Relaxed structures from a DFT study of these cases:
- the A step (close-packed, with a square microfacet) on the (111) surface of CoSi2; fluorite structure, unreconstructed, terrace ending in a whole Si-Co-Si layer, one layer high, from the vicinal (223) surface with terraces 15.2 Å wide
- the (223) surface of CoSi2; fluorite structure, unreconstructed, terrace ending in a whole Si-Co-Si layer, vicinal to (111)

They can include metastable forms, forms that only their symmetry keeps from distorting, and reference structures, such as a clean host or a free molecule. Many lattices were held, and may come from another functional.

A slab (27 Co and 56 Si atoms), relaxed in PBEsol:
83
Lattice="3.7571 0 0 0 15.4911 0 0 0 30.7" pbc="T T F"
Si 0 4.116 6.207
Si 1.879 7.275 6.763
Co 1.879 5.003 6.987
Si 1.879 2.807 7.387
Si 0 10.466 7.399
Co 0 8.205 7.636
Si 0 5.952 7.971
Si 1.879 13.636 8.045
Co 1.879 11.396 8.256
Si 0 1.335 8.548
Si 1.879 9.121 8.603
Co 0 14.616 8.868
Si 0 12.313 9.234
Si 1.879 4.571 9.256
Co 1.879 2.266 9.536
Si 0 7.751 9.887
Si 1.879 15.484 9.89
Co 0 5.464 10.217
Si 0 3.179 10.501
Si 1.879 10.943 10.506
Co 1.879 8.666 10.857
Si 0 14.122 11.132
Si 1.879 6.394 11.177
Co 0 11.849 11.491
Si 1.879 1.798 11.804
Si 0 9.579 11.811
Co 1.879 15.009 12.128
Si 0 5.005 12.467
Si 1.879 12.746 12.46
Co 0 2.717 12.748
Si 0 0.441 13.087
Si 1.879 8.197 13.112
Co 1.879 5.919 13.428
Si 1.879 3.641 13.715
Si 0 11.392 13.752
Co 0 9.115 14.073
Si 0 6.839 14.373
Si 1.879 14.579 14.39
Co 1.879 12.309 14.728
Si 0 2.27 15.016
Si 1.879 10.034 15.021
Co 0 0 15.35
Si 1.879 5.457 15.679
Si 0 13.221 15.684
Co 1.879 3.182 15.972
Si 1.879 0.913 16.31
Si 0 8.652 16.327
Co 0 6.376 16.627
Si 0 4.099 16.948
Si 1.879 11.85 16.985
Co 1.879 9.572 17.272
Si 1.879 7.294 17.588
Si 0 15.05 17.613
Co 0 12.774 17.952
Si 1.879 2.745 18.24
Si 0 10.486 18.233
Co 1.879 0.482 18.572
Si 0 5.912 18.889
Si 1.879 13.693 18.896
Co 0 3.642 19.209
Si 1.879 9.097 19.523
Si 0 1.369 19.568
Co 1.879 6.825 19.843
Si 1.879 4.548 20.194
Si 0 12.312 20.199
Co 0 10.028 20.483
Si 1.879 0.007 20.81
Si 0 7.74 20.813
Co 1.879 13.226 21.164
Si 1.879 10.92 21.444
Si 0 3.178 21.466
Co 0 0.875 21.832
Si 1.879 6.37 22.097
Si 0 14.156 22.152
Co 1.879 4.095 22.444
Si 1.879 1.855 22.655
Si 0 9.539 22.729
Co 0 7.286 23.064
Si 0 5.025 23.301
Si 1.879 12.685 23.313
Co 1.879 10.488 23.713
Si 1.879 8.216 23.937
Si 0 11.375 24.493

A slab (19 Co and 40 Si atoms), relaxed in PBEsol:
59
Lattice="3.7571 0 0 0 15.4911 0 0 0 25.5" pbc="T T F"
Si 0 1.371 6.182
Si 1.879 4.53 6.753
Co 1.879 2.257 6.969
Si 1.879 0.05 7.365
Si 0 7.733 7.412
Co 0 5.474 7.619
Si 0 3.211 7.94
Si 1.879 10.907 8.071
Co 1.879 8.669 8.272
Si 0 14.095 8.536
Si 1.879 6.389 8.575
Co 0 11.883 8.889
Si 1.879 1.826 9.229
Si 0 9.584 9.228
Co 1.879 15.023 9.531
Si 0 5.002 9.863
Si 1.879 12.763 9.884
Co 0 2.719 10.18
Si 0 0.444 10.491
Si 1.879 8.202 10.513
Co 1.879 5.923 10.829
Si 1.879 3.654 11.127
Si 0 11.397 11.15
Co 0 9.12 11.486
Si 0 6.847 11.761
Si 1.879 14.569 11.802
Co 1.879 12.295 12.121
Si 0 2.273 12.438
Si 1.879 10.034 12.412
Co 0 0 12.75
Si 1.879 5.457 13.088
Si 0 13.218 13.062
Co 1.879 3.196 13.379
Si 1.879 0.922 13.698
Si 0 8.644 13.739
Co 0 6.371 14.014
Si 0 4.094 14.35
Si 1.879 11.837 14.373
Co 1.879 9.568 14.671
Si 1.879 7.289 14.987
Si 0 15.047 15.009
Co 0 12.772 15.32
Si 1.879 2.729 15.616
Si 0 10.489 15.637
Co 1.879 0.468 15.969
Si 0 5.907 16.272
Si 1.879 13.666 16.271
Co 0 3.608 16.611
Si 1.879 9.102 16.925
Si 0 1.396 16.964
Co 1.879 6.822 17.228
Si 1.879 4.584 17.429
Si 0 12.28 17.56
Co 0 10.018 17.881
Si 0 7.758 18.088
Si 1.879 15.441 18.135
Co 1.879 13.234 18.531
Si 1.879 10.961 18.747
Si 0 14.12 19.318

A slab (27 Co and 54 Si atoms), relaxed in PBEsol:
81
Lattice="3.7571 0 0 0 15.4911 0 0 0 29.4" pbc="T T F"
Si 1.879 7.274 6.229
Co 1.879 4.994 6.363
Si 1.879 2.788 6.724
Si 0 10.451 6.772
Co 0 8.181 7.012
Si 0 5.866 7.302
Si 1.879 13.634 7.406
Co 1.879 11.395 7.62
Si 0 1.367 7.875
Si 1.879 9.127 7.964
Co 0 14.629 8.214
Si 1.879 4.553 8.592
Si 0 12.322 8.582
Co 1.879 2.274 8.906
Si 1.879 0.01 9.235
Si 0 7.715 9.246
Co 0 5.44 9.565
Si 0 3.158 9.895
Si 1.879 10.938 9.87
Co 1.879 8.652 10.207
Si 1.879 6.374 10.518
Si 0 14.128 10.477
Co 0 11.855 10.832
Si 1.879 1.817 11.169
Si 0 9.58 11.16
Co 1.879 15.022 11.47
Si 0 4.993 11.823
Si 1.879 12.759 11.792
Co 0 2.719 12.148
Si 0 0.446 12.445
Si 1.879 8.193 12.468
Co 1.879 5.914 12.773
Si 1.879 3.637 13.093
Si 0 11.385 13.089
Co 0 9.111 13.42
Si 0 6.836 13.725
Si 1.879 14.58 13.735
Co 1.879 12.299 14.045
Si 0 2.272 14.4
Si 1.879 10.028 14.367
Co 0 0 14.7
Si 1.879 5.463 15.033
Si 0 13.219 15
Co 1.879 3.193 15.355
Si 1.879 0.911 15.665
Si 0 8.655 15.675
Co 0 6.38 15.98
Si 0 4.107 16.311
Si 1.879 11.854 16.307
Co 1.879 9.577 16.627
Si 1.879 7.298 16.932
Si 0 15.046 16.955
Co 0 12.772 17.252
Si 1.879 2.732 17.608
Si 0 10.498 17.577
Co 1.879 0.469 17.93
Si 0 5.911 18.24
Si 1.879 13.674 18.231
Co 0 3.636 18.568
Si 0 1.363 18.923
Si 1.879 9.117 18.882
Co 1.879 6.839 19.193
Si 1.879 4.553 19.53
Si 0 12.333 19.505
Co 0 10.051 19.835
Si 0 7.776 20.154
Si 1.879 15.481 20.165
Co 1.879 13.217 20.494
Si 0 3.169 20.818
Si 1.879 10.938 20.808
Co 0 0.863 21.186
Si 1.879 6.364 21.436
Si 0 14.124 21.525
Co 1.879 4.096 21.78
Si 1.879 1.857 21.994
Si 0 9.625 22.098
Co 0 7.31 22.388
Si 0 5.04 22.628
Si 1.879 12.703 22.676
Co 1.879 10.497 23.037
Si 1.879 8.217 23.171

A slab (20 Co and 40 Si atoms), relaxed in PBEsol:
60
Lattice="3.7571 0 0 0 15.4911 0 0 0 24.9" pbc="T T F"
Si 2.818 2.935 6.218
Co 2.818 0.648 6.386
Si 2.818 13.925 6.748
Si 0.939 6.116 6.784
Co 0.939 3.847 6.996
Si 0.939 1.536 7.301
Si 2.818 9.312 7.445
Co 2.818 7.068 7.637
Si 0.939 12.534 7.891
Si 2.818 4.793 7.953
Co 0.939 10.305 8.256
Si 2.818 0.217 8.6
Si 0.939 7.994 8.588
Co 2.818 13.439 8.946
Si 0.939 3.385 9.231
Si 2.818 11.18 9.258
Co 0.939 1.109 9.565
Si 2.818 6.603 9.882
Si 0.939 14.324 9.906
Co 2.818 4.32 10.191
Si 2.818 2.056 10.492
Si 0.939 9.795 10.515
Co 0.939 7.517 10.843
Si 0.939 5.243 11.142
Si 2.818 12.975 11.2
Co 2.818 10.693 11.495
Si 0.939 0.668 11.825
Si 2.818 8.43 11.792
Co 0.939 13.887 12.161
Si 0.939 11.614 12.448
Si 2.818 3.877 12.452
Co 2.818 1.604 12.739
Si 0.939 7.061 13.108
Si 2.818 14.823 13.075
Co 0.939 4.798 13.405
Si 0.939 2.516 13.7
Si 2.818 10.248 13.758
Co 2.818 7.974 14.057
Si 2.818 5.696 14.385
Si 0.939 13.435 14.408
Co 0.939 11.171 14.709
Si 2.818 1.167 14.994
Si 0.939 8.888 15.018
Co 2.818 14.382 15.335
Si 0.939 4.311 15.642
Si 2.818 12.106 15.669
Co 0.939 2.052 15.954
Si 2.818 7.497 16.312
Si 0.939 15.275 16.3
Co 2.818 5.187 16.644
Si 0.939 10.698 16.947
Si 2.818 2.957 17.009
Co 0.939 8.423 17.263
Si 0.939 6.179 17.455
Si 2.818 13.955 17.599
Co 2.818 11.645 17.904
Si 2.818 9.375 18.116
Si 0.939 1.566 18.152
Co 0.939 14.843 18.514
Si 0.939 12.556 18.682

A slab (28 Co and 54 Si atoms), relaxed in PBEsol:
82
Lattice="3.7571 0 0 0 15.4911 0 0 0 30" pbc="T T F"
Si 2.818 5.558 6.25
Co 2.818 3.339 6.505
Si 0.939 8.835 6.758
Co 0.939 6.549 6.996
Si 0.939 4.266 7.33
Si 2.818 12.057 7.372
Co 2.818 9.794 7.599
Si 2.818 7.522 7.932
Si 0.939 15.246 7.984
Co 0.939 12.996 8.225
Si 0.939 10.713 8.564
Si 2.818 2.948 8.672
Co 2.818 0.707 8.824
Si 0.939 6.139 9.241
Si 2.818 13.913 9.194
Co 0.939 3.882 9.606
Si 0.939 1.588 9.849
Si 2.818 9.348 9.85
Co 2.818 7.067 10.185
Si 2.818 4.8 10.529
Si 0.939 12.541 10.475
Co 0.939 10.26 10.825
Si 2.818 0.235 11.095
Si 0.939 7.991 11.143
Co 2.818 13.452 11.455
Si 0.939 3.401 11.845
Si 2.818 11.181 11.766
Co 0.939 1.121 12.097
Si 2.818 6.6 12.447
Si 0.939 14.35 12.418
Co 2.818 4.323 12.78
Si 2.818 2.038 13.064
Si 0.939 9.788 13.076
Co 0.939 7.511 13.397
Si 0.939 5.245 13.727
Si 2.818 12.99 13.713
Co 2.818 10.711 14.018
Si 2.818 8.435 14.343
Si 0.939 0.678 14.363
Co 0.939 13.899 14.682
Si 2.818 3.864 15.029
Si 0.939 11.627 14.971
Co 2.818 1.593 15.318
Si 2.818 14.813 15.637
Si 0.939 7.056 15.657
Co 0.939 4.78 15.982
Si 0.939 2.501 16.287
Si 2.818 10.246 16.273
Co 2.818 7.98 16.603
Si 2.818 5.703 16.924
Si 0.939 13.453 16.936
Co 0.939 11.168 17.22
Si 2.818 1.141 17.582
Si 0.939 8.891 17.553
Co 2.818 14.37 17.903
Si 0.939 4.31 18.234
Si 2.818 12.09 18.155
Co 0.939 2.039 18.545
Si 2.818 7.5 18.857
Si 0.939 15.256 18.905
Co 2.818 5.231 19.175
Si 2.818 2.95 19.525
Si 0.939 10.691 19.471
Co 0.939 8.424 19.815
Si 0.939 6.143 20.15
Si 2.818 13.903 20.151
Co 2.818 11.609 20.394
Si 0.939 1.578 20.806
Si 2.818 9.352 20.759
Co 0.939 14.784 21.176
Si 0.939 12.543 21.328
Si 2.818 4.778 21.436
Co 2.818 2.495 21.775
Si 2.818 0.246 22.016
Si 0.939 7.969 22.068
Co 0.939 5.697 22.401
Si 0.939 3.434 22.628
Si 2.818 11.225 22.67
Co 2.818 8.942 23.004
Si 2.818 6.656 23.242
Co 0.939 12.152 23.495
Si 0.939 9.933 23.75

A slab (20 Co and 38 Si atoms), relaxed in PBEsol:
58
Lattice="3.7571 0 0 0 15.4911 0 0 0 24.9" pbc="T T F"
Si 2.818 2.829 6.263
Co 2.818 0.614 6.504
Si 0.939 6.089 6.802
Co 0.939 3.812 7.016
Si 0.939 1.526 7.341
Si 2.818 9.302 7.421
Co 2.818 7.044 7.646
Si 2.818 4.774 7.951
Si 0.939 12.48 8.034
Co 0.939 10.23 8.269
Si 0.939 7.959 8.599
Si 2.818 0.186 8.67
Co 2.818 13.434 8.865
Si 2.818 11.157 9.227
Si 0.939 3.381 9.257
Co 0.939 1.122 9.612
Si 2.818 6.59 9.893
Si 0.939 14.333 9.864
Co 2.818 4.31 10.197
Si 2.818 2.047 10.527
Si 0.939 9.788 10.523
Co 0.939 7.504 10.859
Si 0.939 5.238 11.147
Si 2.818 12.981 11.133
Co 2.818 10.708 11.489
Si 2.818 8.439 11.778
Si 0.939 0.675 11.86
Co 0.939 13.884 12.115
Si 0.939 11.622 12.424
Si 2.818 3.869 12.476
Co 2.818 1.607 12.785
Si 2.818 14.816 13.04
Si 0.939 7.052 13.122
Co 0.939 4.784 13.411
Si 0.939 2.51 13.767
Si 2.818 10.253 13.753
Co 2.818 7.987 14.041
Si 2.818 5.703 14.377
Si 0.939 13.444 14.373
Co 0.939 11.181 14.703
Si 2.818 1.158 15.036
Si 0.939 8.901 15.007
Co 2.818 14.369 15.288
Si 2.818 12.11 15.643
Si 0.939 4.335 15.673
Co 0.939 2.058 16.035
Si 0.939 15.305 16.23
Si 2.818 7.532 16.301
Co 2.818 5.261 16.631
Si 2.818 3.012 16.866
Si 0.939 10.717 16.949
Co 0.939 8.447 17.254
Si 0.939 6.189 17.479
Si 2.818 13.965 17.559
Co 2.818 11.679 17.884
Si 2.818 9.402 18.098
Co 0.939 14.877 18.396
Si 0.939 12.662 18.637
